Relaxed structures: I-43d Y2C3(110) on F-43m GaAs(110)

1 cell of Y2C3(110) on 2 of GaAs(110), with [1-1-1] along [1-1-2]; the film is strained by −2.8% and −2.8% in the plane and +3.0% along its normal. The learned potential PET-MAD placed the film on the substrate, for up to three pairs of terminations. DFT then relaxed up to 6 Å on each side of the interface, with the rest of the substrate held and the rest of the film rigid, and the same atoms of each slab alone.

The interface (24 As, 24 C, 24 Ga and 16 Y atoms), relaxed in r2SCAN+rVV10:
88
Lattice="3.9949 5.6497 0 -3.9949 5.6497 0 0 0 50.4" pbc="T T F"
As -0.008 1.229 7.47
As -0.008 6.878 7.47
Ga -2.005 8.071 8.139
Ga 1.99 8.071 8.139
Ga -0.001 0.015 9.623
Ga -0.001 5.665 9.623
As -2 4.246 9.723
As 1.995 4.246 9.723
As -0.001 1.387 11.689
As -0.001 7.037 11.689
Ga -1.998 8.46 11.721
Ga 1.997 8.46 11.721
Ga 0 0 13.702
As -1.998 4.237 13.702
As 1.997 4.237 13.702
Ga 0 5.65 13.702
As 0 1.412 15.7
Ga -1.997 2.825 15.7
Ga 1.997 2.825 15.7
As 0 7.062 15.7
Ga 0 0 17.697
As -1.998 4.237 17.697
As 1.997 4.237 17.697
Ga 0 5.65 17.697
As 0 1.412 19.695
Ga -1.997 2.825 19.695
Ga 1.997 2.825 19.695
As 0 7.062 19.695
Ga 0 0 21.692
As -1.998 4.237 21.692
As 1.997 4.237 21.692
Ga 0 5.65 21.692
As 0 1.412 23.69
Ga -1.997 2.825 23.69
Ga 1.997 2.825 23.69
As 0 7.062 23.69
As 1.996 4.218 25.67
As -2.002 4.25 25.719
Ga 3.976 5.633 25.654
Ga 0.013 5.655 25.704
As -0.04 1.438 27.596
Ga -1.979 8.419 27.63
As 0.037 7.026 27.739
Ga -2.019 2.906 27.783
As 2.017 4.016 29.686
Ga 0.114 5.543 29.716
Ga 3.751 5.893 29.677
As -1.968 4.19 29.956
C 0.282 6.657 31.37
Y -2.241 7.109 31.595
Y -0.097 9.716 31.888
Y -1.376 1.981 32.28
C 0.197 6.853 32.653
C 0.64 3.426 33.031
C 1.955 3.329 33.125
C -3.499 5.932 33.281
Y -1.333 4.791 34.056
C 0.262 10.721 34.348
Y 1.892 5.263 34.565
C 2.307 7.944 34.665
Y -0.118 8.145 34.68
Y 0.674 1.913 35.172
C -1.768 3.061 35.788
C 0.002 6.069 36.042
C -1.338 6.232 36.011
C 2.262 3.678 36.333
Y 0.655 10.372 36.925
Y -0.131 4.153 37.542
C 2.276 4.35 37.5
Y 1.858 6.984 37.489
C 0.266 1.602 37.709
Y -1.299 7.563 38.133
C 0.255 0.792 38.762
C 0.665 8.762 38.811
C -2.059 3.334 39.212
C 0.231 5.61 39.505
Y 2.627 4.78 39.77
C -1.763 7.978 40.457
Y -0.18 2.655 40.605
Y -2.13 5.451 40.696
C 0.397 5.282 40.797
Y 0.595 7.774 41.104
C -1.862 8.575 41.632
C 3.707 5.983 41.762
C 2.572 6.551 41.89
C -2.047 3.617 42.453
Y 1.292 4.722 42.847
C -0.994 4.088 42.956

The strained slab of I-43d Y2C3(110) alone (24 C and 16 Y atoms), relaxed in r2SCAN+rVV10:
40
Lattice="3.9949 5.6497 0 -3.9949 5.6497 0 0 0 25.6" pbc="T T F"
Y -2.177 7.038 7.242
Y -0.153 9.83 7.186
C 0.187 7.491 7.454
Y 2.583 7.484 7.871
C 1.792 3.606 8.107
C 0.047 6.432 8.228
C 0.558 3.278 8.476
C -3.462 5.826 8.759
Y -1.331 4.671 9.537
C 0.238 10.501 9.692
Y 1.887 5.156 9.99
Y -0.07 8.06 10.143
C 2.283 7.684 10.283
Y 0.659 1.805 10.659
C -1.741 2.963 11.296
C -1.355 6.138 11.44
C -0.033 6.024 11.617
C 2.292 3.557 11.79
Y 0.659 10.24 12.423
Y -0.119 4.025 13.011
C 2.288 4.222 12.97
Y 1.87 6.856 12.958
C 0.278 1.474 13.179
Y -1.287 7.435 13.602
C 0.267 0.664 14.231
C 0.678 8.634 14.281
C -2.047 3.206 14.681
C 0.243 5.482 14.974
Y 2.639 4.652 15.239
C -1.75 7.85 15.927
Y -0.168 2.527 16.075
Y -2.118 5.323 16.165
C 0.41 5.154 16.266
Y 0.608 7.646 16.573
C -1.849 8.447 17.101
C 3.719 5.855 17.231
C 2.585 6.423 17.359
C -2.034 3.489 17.922
Y 1.305 4.594 18.317
C -0.981 3.96 18.425

The interface (24 As, 24 C, 24 Ga and 16 Y atoms), relaxed in r2SCAN+rVV10:
88
Lattice="3.9949 5.6497 0 -3.9949 5.6497 0 0 0 50.4" pbc="T T F"
As -0.008 1.229 7.26
As -0.008 6.878 7.26
Ga -2.005 8.071 7.929
Ga 1.99 8.071 7.929
Ga -0.001 0.015 9.413
Ga -0.001 5.665 9.413
As -2 4.246 9.513
As 1.995 4.246 9.513
As -0.001 1.387 11.479
As -0.001 7.037 11.479
Ga -1.998 8.46 11.51
Ga 1.997 8.46 11.51
Ga 0 0 13.492
As -1.998 4.237 13.492
As 1.997 4.237 13.492
Ga 0 5.65 13.492
As 0 1.412 15.49
Ga -1.997 2.825 15.49
Ga 1.997 2.825 15.49
As 0 7.062 15.49
Ga 0 0 17.487
As -1.998 4.237 17.487
As 1.997 4.237 17.487
Ga 0 5.65 17.487
As 0 1.412 19.485
Ga -1.997 2.825 19.485
Ga 1.997 2.825 19.485
As 0 7.062 19.485
Ga 0 0 21.482
As -1.998 4.237 21.482
As 1.997 4.237 21.482
Ga 0 5.65 21.482
As 0 1.412 23.48
Ga -1.997 2.825 23.48
Ga 1.997 2.825 23.48
As 0 7.062 23.48
As -2.006 4.248 25.439
Ga 0.009 5.609 25.427
Ga -0.002 0.021 25.511
As 2.011 4.222 25.508
As 0.004 7.034 27.381
Ga 1.973 8.471 27.399
As 0 1.443 27.539
Ga -1.967 8.493 27.551
As -2.047 4.195 29.389
Ga 0.021 5.842 29.501
Ga -0.01 0.057 29.572
As 2.077 4.12 29.671
C 0.09 1.019 31.332
Y 0.218 8.259 31.313
Y -0.228 3.774 31.492
C 0.195 1.43 32.524
C -2.163 3.578 32.874
C 0.309 6.357 32.876
C 0.65 9.72 33.193
C 0.298 5.195 33.468
Y 2.69 5.232 33.755
Y -1.992 5.865 34.179
Y -0.077 3.012 34.563
C -1.72 8.126 34.899
Y 0.676 8.026 35.005
C 2.223 3.607 35.617
C 2.619 6.746 35.648
C -0.089 0.937 35.98
C -1.503 4.293 36.15
Y 0.779 5.16 36.902
C -1.644 4.812 37.391
Y -2.021 7.439 37.369
C 0.394 7.637 37.436
Y -0.015 10.257 37.422
Y -1.202 2.349 37.936
C 0.445 6.969 38.598
C 2.073 3.755 38.905
C 0.734 3.872 38.958
C 0.325 0.751 39.157
Y -1.22 5.192 39.699
C -3.569 5.668 40.282
Y 1.977 5.826 40.327
Y -0.045 8.634 40.39
Y 0.731 2.501 40.945
C -1.663 2.436 41.007
C -1.358 6.924 41.719
C -1.877 3.536 41.755
C -0.174 6.411 41.798
C 2.694 4.123 42.199
Y -3.06 5.298 42.55
C 2.378 5.12 42.938
Y 1.526 7.284 43.178

The strained slab of I-43d Y2C3(110) alone (24 C and 16 Y atoms), relaxed in r2SCAN+rVV10:
40
Lattice="3.9949 5.6497 0 -3.9949 5.6497 0 0 0 25.6" pbc="T T F"
Y -0.194 3.965 6.994
Y -0.3 7.983 6.979
C 1.317 1.972 7.494
C -2.326 3.782 7.842
C 0.214 1.525 8.002
C 0.268 6.217 8.246
C 0.513 9.73 8.404
C 0.336 5.131 9.063
Y 2.688 5.355 9.123
Y -1.978 5.832 9.388
Y 0.038 2.994 10.011
C -1.638 8.068 10.344
Y 0.724 8.05 10.332
C 2.354 3.578 10.997
C 2.629 6.792 11.047
C -0.106 0.957 11.446
C -1.552 4.263 11.523
Y 0.777 5.16 12.233
Y -2.014 7.412 12.749
C -1.635 4.787 12.758
C 0.401 7.61 12.817
Y -0.008 10.231 12.803
Y -1.195 2.322 13.316
C 0.452 6.942 13.979
C 2.08 3.728 14.286
C 0.741 3.846 14.338
C 0.333 0.725 14.538
Y -1.213 5.166 15.08
C -3.562 5.642 15.663
Y 1.984 5.8 15.707
Y -0.038 8.607 15.771
Y 0.739 2.475 16.326
C -1.656 2.409 16.387
C -1.87 3.51 17.136
C -1.35 6.898 17.1
C -0.167 6.384 17.179
C 2.701 4.097 17.579
Y -3.053 5.272 17.931
C 2.386 5.094 18.319
Y 1.533 7.258 18.559

The interface (24 As, 24 C, 24 Ga and 16 Y atoms), relaxed in r2SCAN+rVV10:
88
Lattice="3.9949 5.6497 0 -3.9949 5.6497 0 0 0 48" pbc="T T F"
As -0.008 1.229 6.607
As -0.008 6.878 6.607
Ga -2.005 8.071 7.276
Ga 1.99 8.071 7.276
Ga -0.001 0.015 8.761
Ga -0.001 5.665 8.761
As -2 4.246 8.861
As 1.995 4.246 8.861
As -0.001 1.387 10.826
As -0.001 7.037 10.826
Ga -1.998 8.46 10.858
Ga 1.997 8.46 10.858
Ga 0 0 12.84
As -1.998 4.237 12.84
As 1.997 4.237 12.84
Ga 0 5.65 12.84
As 0 1.412 14.837
Ga -1.997 2.825 14.837
Ga 1.997 2.825 14.837
As 0 7.062 14.837
Ga 0 0 16.835
As -1.998 4.237 16.835
As 1.997 4.237 16.835
Ga 0 5.65 16.835
As 0 1.412 18.832
Ga -1.997 2.825 18.832
Ga 1.997 2.825 18.832
As 0 7.062 18.832
Ga 0 0 20.83
As -1.998 4.237 20.83
As 1.997 4.237 20.83
Ga 0 5.65 20.83
As 0 1.412 22.827
Ga -1.997 2.825 22.827
Ga 1.997 2.825 22.827
As 0 7.062 22.827
Ga -0.008 0.015 24.799
As 2.02 4.232 24.791
As -2.016 4.25 24.851
Ga 0.013 5.64 24.863
As -0.018 1.505 26.717
Ga -1.925 8.441 26.748
Ga -2.037 2.891 26.9
As 0.052 6.975 26.957
Ga 3.888 5.728 28.654
As 2.167 4.036 28.801
Ga 0.089 5.165 28.78
As -2.162 4.226 29.001
C -0.135 1.451 30.096
Y -1.49 7.172 30.3
C 0.079 2.441 30.848
C 0.352 5.602 31.014
C 1.484 5.92 31.516
C -0.276 8.755 31.604
Y -1.655 4.084 31.961
C -1.988 6.501 32.512
C -0.033 9.513 32.617
Y -0.434 0.72 32.674
Y 1.474 3.582 32.688
Y 0.325 6.991 33.385
C -1.985 6.032 33.788
C -0.433 2.868 33.92
C -1.732 2.814 34.251
C 1.98 5.363 34.435
Y 0.36 9.843 35.089
C 1.949 4.278 35.22
Y -0.415 4.723 35.551
Y -2.428 7.57 35.733
C -0.079 7.127 36.073
Y 2.353 6.965 36.297
C -0.071 8.181 36.89
C -3.696 5.72 36.963
C -2.402 5.53 37.234
C -0.006 3.15 37.423
Y 2.356 4.14 38.056
Y -2.421 3.488 38.612
Y -0.436 6.327 38.576
C 0.006 3.721 38.657
C 1.95 6.63 38.837
Y 0.4 1.262 39.138
C 2.269 5.795 39.887
C -0.46 8.334 40.036
C -1.725 8.429 40.376
C -2.149 5.231 40.509
Y 0.286 4.014 40.928
C -2.125 4.079 41.155
Y 1.428 7.444 41.369
Y -0.462 10.359 41.438

The strained slab of I-43d Y2C3(110) alone (24 C and 16 Y atoms), relaxed in r2SCAN+rVV10:
40
Lattice="3.9949 5.6497 0 -3.9949 5.6497 0 0 0 25.6" pbc="T T F"
C 0.688 2.059 7.215
Y -1.04 7.066 7.35
C -0.371 2.544 7.697
C 0.318 5.257 8.268
C 1.442 5.842 8.418
C -0.183 8.828 8.577
Y -1.682 4.065 9.023
C -1.909 6.518 9.436
Y -0.419 0.772 9.497
Y 1.519 3.513 9.645
C -0.054 9.546 9.659
Y 0.371 7.002 10.372
C -2.016 6.148 10.741
C -0.415 2.855 10.906
C -1.715 2.813 11.242
C 1.962 5.379 11.39
Y 0.357 9.88 12.055
C 1.96 4.322 12.204
Y -0.401 4.735 12.551
Y -2.428 7.593 12.717
C -0.069 7.143 13.056
Y 2.362 6.981 13.28
C -3.686 5.736 13.946
C -0.062 8.197 13.873
C -2.392 5.546 14.217
C 0.004 3.166 14.407
Y 2.366 4.156 15.039
Y -2.412 3.505 15.595
C 0.016 3.737 15.64
Y -0.426 6.343 15.559
C 1.96 6.646 15.82
Y 0.409 1.278 16.121
C 2.278 5.811 16.87
C -0.45 8.35 17.019
C -1.716 8.445 17.36
C -2.139 5.247 17.492
Y 0.295 4.03 17.912
C -2.116 4.096 18.138
Y 1.438 7.46 18.352
Y -0.452 10.375 18.421
